Relaxed structures: amorphous Sb10Te75Se15

A learned potential made each cell by melting and quenching, and DFT then relaxed it at 0 K.

A cell of the glass, with its volume free (10 Sb, 15 Se and 75 Te atoms), relaxed in r2SCAN+rVV10:
100
Lattice="15.2212 0 0 0 15.2212 0 0 0 15.2212" pbc="T T T"
Se 6.675 5.408 0.107
Te 14.128 3.566 0.361
Sb 1.893 6.23 0.593
Se 10.366 13.239 0.618
Se 7.438 1.77 1.224
Te 8.017 10.46 1.348
Se 10.338 4.499 1.578
Te 13.368 7.461 1.698
Sb 3.569 12.027 1.733
Sb 5.264 4.06 1.804
Te 11.045 0.278 1.855
Se 11.1 8.771 1.906
Sb 8.465 6.287 1.952
Se 0.468 4.716 2.11
Te 5.853 8.752 2.143
Te 4.182 14.811 2.592
Te 15.178 10.226 2.665
Te 3.674 6.395 2.823
Se 1.303 12.443 2.971
Te 14.566 15.172 3.035
Sb 8.888 2.533 3.286
Te 12.577 11.811 3.415
Te 7.694 13.545 3.414
Te 12.941 2.324 3.47
Se 7.162 4.635 3.725
Te 12.065 5.197 4.072
Te 1.561 1.097 4.348
Te 11.094 9.146 4.431
Te 10.377 13.659 4.356
Te 4.798 11.358 4.71
Te 7.072 0.696 4.813
Te 9.56 6.825 5.106
Se 4.059 2.77 5.156
Te 7.411 8.708 5.228
Te 2.601 9.755 5.426
Te 13.604 13.469 5.388
Te 0.289 7.119 5.534
Te 2.556 4.819 5.742
Te 5.495 6.773 5.779
Te 14.747 2.385 5.97
Te 4.095 13.703 5.975
Te 13.559 5.341 6.399
Te 10.076 3.244 6.654
Te 14.356 9.491 6.912
Te 9.153 0.698 7.102
Te 5.844 3.184 7.145
Te 9.814 11.756 7.316
Te 3.934 8.33 7.429
Te 6.344 13.671 7.604
Te 12.557 11.898 7.81
Te 1.368 3.511 7.907
Te 12.143 8.004 7.887
Sb 1.55 14.911 8.509
Se 1.572 12.284 8.583
Se 14.185 15.163 8.554
Te 8.264 6.689 8.915
Te 8.391 3.876 8.974
Te 5.176 1.305 9.06
Te 5.751 11.377 9.092
Te 1.229 8.183 9.514
Te 10.541 14.853 9.499
Te 8.945 10.169 9.578
Te 5.549 6.587 9.747
Te 12.998 3.274 9.814
Te 11.831 5.812 10.259
Te 11.531 9.394 10.267
Te 13.484 13.355 10.472
Te 11.016 1.787 11.111
Te 4.129 2.964 11.052
Te 5.244 8.968 11.145
Te 14.808 9.704 11.12
Sb 0.956 12.247 11.085
Te 1.871 0.322 11.309
Te 0.654 4.572 11.485
Te 2.475 6.704 11.54
Te 4.527 12.316 11.511
Te 6.584 4.163 11.653
Te 5.946 14.683 12.03
Te 14.317 0.627 12.053
Te 10.051 5.043 12.439
Te 8.001 8.271 12.537
Se 7.674 1.943 12.565
Se 12.72 11.637 12.826
Se 8.961 12.264 12.774
Te 13.961 5.207 13.367
Sb 11.374 13.821 13.518
Sb 7.041 10.601 13.886
Te 10.16 7.211 14.123
Te 7.717 14.043 14.121
Te 2.938 12.887 14.312
Te 3.347 4.187 14.38
Te 14.083 8.463 14.44
Te 14.151 14.734 14.544
Se 11.079 1.596 14.699
Sb 8.893 3.104 14.708
Te 4.732 8.622 14.711
Te 2.278 10.085 14.685
Te 1.831 1.928 14.951
Te 4.216 0.417 15.15
Te 14.271 11.159 15.196

A cell of the glass, with its volume free (10 Sb, 15 Se and 75 Te atoms), relaxed in r2SCAN+rVV10:
100
Lattice="15.1593 0 0 0 15.1593 0 0 0 15.1593" pbc="T T T"
Te 5.036 12.228 0.5
Te 13.816 9.541 0.645
Te 11.373 7.528 0.82
Te 8.651 14.964 0.889
Te 9.035 5.701 0.989
Te 0.966 11.488 0.956
Te 11.583 2.586 1.239
Te 0.971 3.292 1.349
Te 0.626 6.065 1.362
Te 9.673 9.82 1.506
Sb 14.039 13.391 1.519
Te 6.855 3.313 1.721
Te 2.828 13.783 1.691
Te 4.5 1.402 1.783
Sb 7.208 7.801 1.855
Te 4.355 9.865 1.942
Te 5.339 5.522 2.46
Te 7.288 13.014 2.52
Te 11.296 15.068 2.737
Te 0.411 15.081 3.138
Te 13.844 2.763 3.513
Te 2.832 2.934 3.547
Se 12.971 5.23 3.792
Te 2.522 6.848 3.764
Te 12.862 11.227 4.145
Sb 6.482 0.949 4.216
Te 10.34 9.799 4.223
Sb 10.032 6.324 4.298
Te 0.044 8.131 4.446
Te 4.273 10.93 4.487
Te 9.459 13.504 4.467
Se 7.902 7.936 4.563
Te 1.62 11.768 4.894
Se 8.803 4.188 5.116
Te 11.742 1.751 5.206
Sb 6.515 5.418 5.372
Se 4.696 14.466 5.369
Te 5.156 2.866 5.824
Te 7.672 11.378 5.761
Te 4.115 7.892 5.924
Se 1.026 4.567 6.072
Sb 13.763 5.844 6.255
Te 8.527 0.305 6.35
Te 0.888 9.683 6.529
Se 11.021 7.323 6.612
Te 14.223 15.031 6.632
Te 12.82 11.348 6.921
Te 6.168 13.446 7.18
Te 12.426 3.466 7.413
Te 11.822 13.828 7.574
Se 4.218 11.686 7.684
Te 0.483 2.855 7.89
Se 0.85 13.849 8.019
Te 3.882 6.025 8.106
Sb 5.811 9.677 8.178
Te 9.593 11.208 8.2
Te 6.591 5.475 8.475
Te 10.3 5.706 8.524
Te 3.025 1.816 8.647
Te 7.594 2.026 8.929
Se 0.158 6.801 8.924
Te 13.706 8.651 9.634
Te 8.553 7.538 9.821
Te 7.371 11.242 9.957
Te 1.072 0.311 10.056
Te 4.091 8.672 10.194
Te 8.394 14.856 10.188
Te 0.521 10.56 10.448
Te 11.398 11.17 10.453
Se 11.106 1.803 10.622
Te 9.279 3.58 10.917
Sb 13.011 3.763 10.882
Te 5.749 14.067 10.884
Te 5.079 1.681 11.229
Te 0.675 5.436 11.18
Se 13.759 13.835 11.174
Te 2.765 12.815 11.318
Te 10.713 8.664 11.452
Te 4.664 4.961 11.765
Te 4.381 10.648 12.196
Se 14.409 2.395 12.558
Te 11.306 5.199 12.751
Se 14.903 7.081 12.847
Sb 0.105 12.378 12.835
Te 1.748 8.752 12.899
Sb 12.848 0.335 13.047
Te 3.066 1.232 13.111
Te 8.758 12.217 13.149
Te 7.635 2.169 13.169
Te 6.834 5.463 13.448
Te 8.715 9.533 13.455
Te 12.646 10.903 13.69
Te 2.96 4.105 13.819
Te 5.76 8.041 14.035
Se 10.039 1.825 14.311
Te 6.206 0.051 14.597
Se 14.921 14.776 14.553
Te 3.126 7.071 14.913
Te 10.835 12.957 14.862
Te 12.909 4.971 15.044

A cell of the glass, with its volume free (10 Sb, 15 Se and 75 Te atoms), relaxed in r2SCAN+rVV10:
100
Lattice="15.1651 0 0 0 15.1651 0 0 0 15.1651" pbc="T T T"
Te 14.017 2.813 0.126
Te 9.639 12.695 0.109
Te 4.888 12.806 0.189
Te 10.568 7.005 0.271
Te 13.827 5.674 0.373
Te 4.937 1.726 0.463
Te 9.101 0.239 0.609
Se 8.46 3.256 0.58
Se 2.276 4.523 0.577
Te 14.979 9.029 0.585
Te 4.186 7.823 0.836
Sb 4.853 4.956 0.993
Te 13.088 10.587 2.034
Te 2.277 11.142 2.052
Te 11.889 14.399 2.081
Te 1.1 0.56 2.261
Te 9.321 5.675 2.373
Te 14.547 13.352 2.548
Te 7.547 14.733 2.859
Te 9.428 10.071 2.969
Te 13.317 5.32 3.19
Te 6.809 10.899 3.236
Te 4.248 1.297 3.498
Te 6.86 2.181 3.622
Te 3.545 12.9 3.751
Te 0.741 5.8 3.866
Te 6.214 7.732 3.933
Te 3.497 8.1 4.109
Te 13.291 2.489 4.162
Te 0.903 2.322 4.382
Te 10.106 2.839 4.386
Te 9.536 7.645 4.434
Te 12.895 9.071 4.361
Te 10.167 13.751 4.647
Te 6.456 5.182 5.363
Te 0.222 8.551 5.358
Te 3.755 4.731 5.682
Te 14.184 14.719 5.712
Te 6.644 11.88 5.916
Te 12.359 12.664 6.106
Te 4.451 0.164 6.203
Te 3.33 11.462 6.227
Te 9.957 4.962 6.354
Te 0.558 11.359 6.354
Te 10.066 0.932 6.458
Te 3.283 7.256 6.821
Se 0.083 4.39 7.124
Se 6.257 1.704 7.26
Te 7.466 9.29 7.251
Sb 12.968 3.226 7.466
Te 9.938 10.621 7.482
Te 11.974 8.747 7.929
Te 2.477 1.342 8.306
Te 14.122 0.65 8.372
Te 9.026 3.03 8.477
Sb 4.547 3.318 8.543
Te 9.087 6.939 8.602
Te 5.863 13.243 8.784
Te 14.896 7.663 8.878
Te 8.533 13.829 8.938
Se 3.574 10.147 8.979
Te 6.856 5.501 9.458
Te 11.56 0.461 9.647
Te 0.127 12.307 9.633
Se 12.596 4.351 9.8
Sb 0.158 4.896 9.767
Se 2.815 5.69 9.825
Sb 6.033 10.337 9.811
Te 8.578 0.94 10.525
Te 2.778 12.636 10.479
Te 1.184 2.225 10.698
Te 5.812 7.611 11.006
Sb 11.98 9.092 11.013
Te 11.75 13.135 11.03
Se 5.086 2.485 11.079
Se 9.363 9.935 11.099
Te 14.942 8.762 11.338
Sb 3.16 4.047 11.946
Te 14.364 13.791 11.906
Sb 8.795 7.522 12.042
Se 9.131 4.093 12.173
Se 11.504 6.941 12.262
Se 2.251 14.403 12.423
Te 13.356 3.303 12.525
Te 2.744 9.965 12.53
Se 15.005 5.279 12.587
Te 8.093 12.496 12.884
Te 5.367 10.477 12.97
Te 11.824 10.799 13.296
Se 10.978 1.064 13.394
Sb 7.04 2.98 13.462
Te 6.185 14.398 13.469
Se 5.692 5.214 13.703
Te 14.529 11.189 13.866
Te 2.24 7.577 14.004
Sb 10.693 3.713 14.23
Te 2.469 2.242 14.523
Te 12.977 15.116 14.557
Te 8.296 8.48 14.672
Te 2.142 12.958 14.806

A cell of the glass, with its volume free (10 Sb, 15 Se and 75 Te atoms), relaxed in r2SCAN+rVV10:
100
Lattice="15.144 0 0 0 15.144 0 0 0 15.144" pbc="T T T"
Te 8.762 5.473 0.044
Se 1.599 11.307 0.423
Sb 2.261 13.859 0.355
Se 8.49 8.071 0.529
Se 2.216 5.556 0.749
Te 2.088 8.182 0.724
Te 0.513 2.446 0.883
Se 12.265 5.805 0.987
Te 14.374 14.653 1.204
Sb 11.434 8.421 1.285
Te 6.399 11.091 1.661
Se 10.246 11.229 1.732
Sb 11.624 2.76 1.755
Sb 6.27 7.841 1.888
Te 6.608 4.963 1.973
Te 13.978 9.419 2.345
Sb 9.03 14.261 2.313
Te 7.514 1.519 2.434
Sb 14.356 5.991 2.516
Se 11.254 0.35 2.899
Te 3.27 1.445 3.076
Te 14.489 3.2 3.297
Te 3.254 8.494 3.384
Se 10.398 4.164 3.585
Te 4.37 11.034 3.593
Te 14.693 12.717 3.674
Se 2.839 14.198 3.693
Sb 8.439 10.583 3.794
Te 4.138 5.006 3.885
Se 7.376 8.119 4.285
Te 10.267 8.393 4.454
Sb 9.207 2.177 4.682
Te 12.149 12.367 4.725
Te 12.891 9.447 4.929
Te 13.246 6.36 5.086
Te 0.472 14.899 5.251
Te 4.507 2.406 5.431
Te 6.698 14.058 5.476
Te 1.023 6.415 5.705
Se 7.474 3.821 5.837
Te 1.346 9.224 5.919
Te 12.909 0.461 6.235
Te 1.625 2.609 6.63
Te 3.9 5.89 6.586
Te 5.519 8.329 6.876
Te 8.976 14.272 7.049
Te 13.84 2.961 7.072
Te 4.709 15.04 7.094
Se 10.625 5.655 7.34
Te 9.523 11.606 7.56
Te 1.054 11.974 7.63
Te 3.934 11.912 7.993
Te 7.979 2.582 8.095
Te 10.981 3.241 8.35
Te 7.017 10.661 8.391
Te 12.965 13.543 8.586
Te 14.863 5.914 8.694
Te 8.812 6.843 8.66
Te 0.49 9.369 8.65
Te 5.289 3.044 9.109
Te 12.776 9.239 9.141
Te 4.149 9.326 9.098
Te 1.814 14.858 9.316
Te 2.147 2.785 9.489
Te 2.388 5.727 9.522
Te 10.714 0.212 10.044
Te 14.346 0.111 10.236
Te 6.956 14.095 10.179
Se 5.556 5.281 10.256
Te 9.995 8.617 10.444
Te 12.745 11.496 10.772
Te 13.765 4.395 10.902
Te 8.252 1.354 10.995
Te 9.417 4.451 11.269
Te 9.056 12.658 11.257
Se 2.783 11.301 11.674
Sb 3.381 13.847 11.746
Te 6.641 11.18 11.895
Te 3.04 7.524 12.115
Te 6.96 8.378 12.157
Se 4.879 1.738 12.385
Te 11.05 6.945 12.515
Te 2.364 3.068 12.682
Te 7.056 5.144 12.753
Te 12.2 14.063 12.904
Te 0.456 8.321 12.966
Te 11.251 3.18 13.078
Sb 0.607 11.266 13.122
Se 1.255 14.433 13.131
Te 0.048 4.874 13.151
Te 12.343 9.22 13.741
Te 4.864 8.645 13.992
Te 13.613 1.333 14.208
Te 4.974 13.363 14.376
Te 4.1 4.445 14.509
Te 8.948 11.455 14.641
Te 8.907 14.27 14.66
Te 5.003 0.972 14.799
Te 13.084 12.444 14.928
Te 9.29 2.409 15.094

A cell of the glass, with its volume free (10 Sb, 15 Se and 75 Te atoms), relaxed in r2SCAN+rVV10:
100
Lattice="15.2255 0 0 0 15.2255 0 0 0 15.2255" pbc="T T T"
Te 5.833 14.388 0.132
Te 8.396 0.252 0.513
Te 3.613 2.732 0.67
Te 3.699 9.634 0.748
Te 14.697 4.803 1.011
Te 12.689 14.042 1.01
Te 13.319 1.738 1.119
Te 0.214 7.599 1.139
Te 0.604 10.789 1.153
Te 12.991 11.051 1.247
Te 10.472 5.266 1.71
Sb 6.587 10.554 1.821
Te 7.531 2.509 1.957
Se 7.183 7.466 1.991
Se 5.556 13.005 2.24
Te 0.592 1.531 2.522
Sb 9.642 8.222 2.474
Se 12.763 5.309 2.873
Se 9.087 10.892 2.898
Te 11.303 1.887 3.171
Te 2.497 4.686 3.157
Te 0.873 14.031 3.189
Te 9.926 14.765 3.273
Te 12.872 8.583 3.634
Se 12.512 11.172 3.883
Te 4.052 1.093 3.987
Te 5.223 4.437 3.964
Te 1.077 10.873 3.996
Te 9.17 4.557 4.185
Te 3.231 9.083 4.168
Se 1.265 6.498 4.536
Te 5.639 10.455 4.509
Te 5.87 7.059 4.633
Te 14.101 14.702 5.135
Te 9.391 6.971 5.548
Te 4.412 14.075 5.515
Sb 0.566 1.786 5.698
Se 13.987 3.623 5.695
Te 8.936 11.009 5.696
Te 7.479 14.095 5.837
Te 10.585 13.743 6.035
Te 12.09 7.481 6.075
Te 7.583 1.643 6.441
Sb 4.84 2.498 6.506
Te 11.666 1.162 6.581
Sb 0.194 5.564 6.734
Se 5.102 6.756 7.165
Se 2.226 4.195 7.467
Te 14.433 10.445 7.463
Te 2.801 11.7 7.867
Te 3.919 0.106 8.042
Te 14.99 13.455 8.006
Te 7.217 7.7 8.264
Te 5.281 10.569 8.335
Te 9.692 4.184 8.539
Te 0.076 1.061 8.656
Te 8.858 11.208 8.708
Se 2.371 7.632 8.924
Sb 6.799 13.244 8.919
Te 11.883 5.879 9.114
Te 12.568 1.419 9.18
Te 5.596 3.989 9.196
Te 12.276 10.008 9.189
Te 10.8 13.198 9.34
Sb 1.077 9.987 9.597
Se 8.979 14.985 9.678
Te 0.704 3.898 9.837
Sb 7.914 5.668 10.169
Te 9.992 7.769 10.461
Te 14.032 8.026 10.483
Sb 5.126 8.484 10.626
Te 6.972 2.176 10.785
Te 0.234 12.915 10.793
Te 2.94 0.936 11.023
Te 1.405 6.47 10.967
Sb 3.074 13.299 11.248
Se 6.283 12.803 11.566
Te 7.694 9.342 11.745
Te 11.788 4.084 11.808
Se 3.311 9.978 12.036
Te 10.749 12.28 12.274
Te 14.453 3.443 12.355
Te 8.417 13.886 12.496
Te 5.017 1.757 12.687
Te 5.122 6.362 13.062
Te 14.129 10.752 13.621
Te 14.301 7.904 13.729
Te 13.867 14.076 13.71
Te 8.826 5.107 13.79
Se 4.686 10.715 13.812
Se 2.714 13.309 13.888
Te 10.621 2.839 14.061
Te 11.468 6.532 14.095
Te 1.11 0.025 14.226
Te 7.333 7.855 14.19
Te 1.878 4.164 14.268
Te 9.117 12.315 14.774
Te 2.912 6.976 14.921
Te 10.251 8.941 14.885
Te 6.198 3.919 15.209

A cell of the glass, with its volume free (10 Sb, 15 Se and 75 Te atoms), relaxed in r2SCAN+rVV10:
100
Lattice="15.1879 0 0 0 15.1879 0 0 0 15.1879" pbc="T T T"
Te 9.234 5.623 0.049
Se 2.101 7.1 0.045
Te 2.176 14.007 0.076
Sb 14.681 6.885 0.697
Te 14.559 0.392 0.948
Se 0.455 10.312 0.881
Te 5.768 4.85 1.107
Te 3.976 10.426 1.137
Se 11.546 5.568 1.203
Te 8.318 1.141 1.407
Te 10.955 10.581 1.435
Te 12.505 12.963 1.365
Sb 3.006 4.527 1.785
Se 14.648 4.578 2.009
Te 8.657 7.982 2.175
Te 7.362 12.338 2.26
Te 5.666 14.506 2.321
Te 3.279 1.772 2.65
Te 3.079 13.429 2.69
Te 14.72 12.078 2.763
Se 4.213 8.701 3.011
Te 6.57 3.057 3.217
Te 12.899 8.86 3.225
Sb 10.915 6.857 3.416
Te 11.936 2.538 3.532
Te 1.297 7.856 3.764
Te 9.955 0.636 3.874
Te 14.255 1.281 4.395
Te 8.61 4.472 4.488
Te 7.337 6.933 4.732
Se 14.2 7.061 4.766
Se 7.29 10.046 5.023
Te 2.728 5.645 5.225
Te 10.536 12.51 5.229
Te 2.661 1.763 5.34
Te 1.498 10.355 5.365
Sb 4.44 9.827 5.524
Sb 7.162 12.701 5.534
Se 4.558 12.448 5.567
Sb 14.831 3.54 6.027
Te 10.901 9.84 6.073
Te 13.933 12.669 6.065
Te 6.735 0.465 6.428
Te 1.424 13.166 6.441
Te 4.515 3.678 6.457
Te 11.98 3.78 6.739
Te 9.215 1.644 6.888
Te 6.161 6.201 7.442
Te 2.747 7.372 7.446
Sb 8.443 9.393 7.38
Te 10.401 13.379 7.899
Te 13.361 14.591 8.02
Te 11.979 7.424 8.064
Se 0.48 2.343 8.169
Te 14.245 8.973 8.257
Te 7.834 12.112 8.305
Te 8.385 4.928 8.379
Te 4.811 10.808 8.731
Te 5.439 1.717 8.873
Te 3.951 14.54 8.942
Te 0.302 4.637 9.42
Te 3.094 5.375 9.361
Te 2.038 11.828 9.382
Te 12.255 4.308 9.489
Se 9.352 1.886 9.572
Te 10.279 8.763 10.017
Te 14.333 13.195 10.195
Te 11.824 1.659 10.392
Te 12.51 10.844 10.392
Te 5.857 8.981 10.512
Te 2.009 0.461 10.782
Te 14.75 7.673 10.774
Se 10.265 14.076 10.929
Te 8.562 6.238 10.967
Te 3.757 2.677 11.099
Te 2.246 8.285 11.117
Te 8.146 10.408 11.741
Se 6.737 14.262 11.686
Te 6.425 4.452 11.898
Te 14.688 1.832 12.066
Te 2.29 10.924 12.074
Te 10.862 12.037 12.41
Sb 8.691 0.541 12.546
Sb 4.953 0.147 13.241
Te 10.362 3.906 13.173
Sb 2.205 5.449 13.23
Te 14.133 5.655 13.344
Te 5.093 6.252 13.518
Te 8.822 8.019 13.544
Te 14.247 14.648 13.46
Te 14.379 10.659 13.943
Se 4.231 12.95 14.108
Te 11.891 9.292 14.275
Se 6.774 1.739 14.355
Se 2.481 3.284 14.744
Te 7.513 11.791 14.689
Te 9.553 14.185 14.814
Te 11.636 2.218 14.874
Te 14.388 3.102 14.921
Te 6.11 9.28 14.992
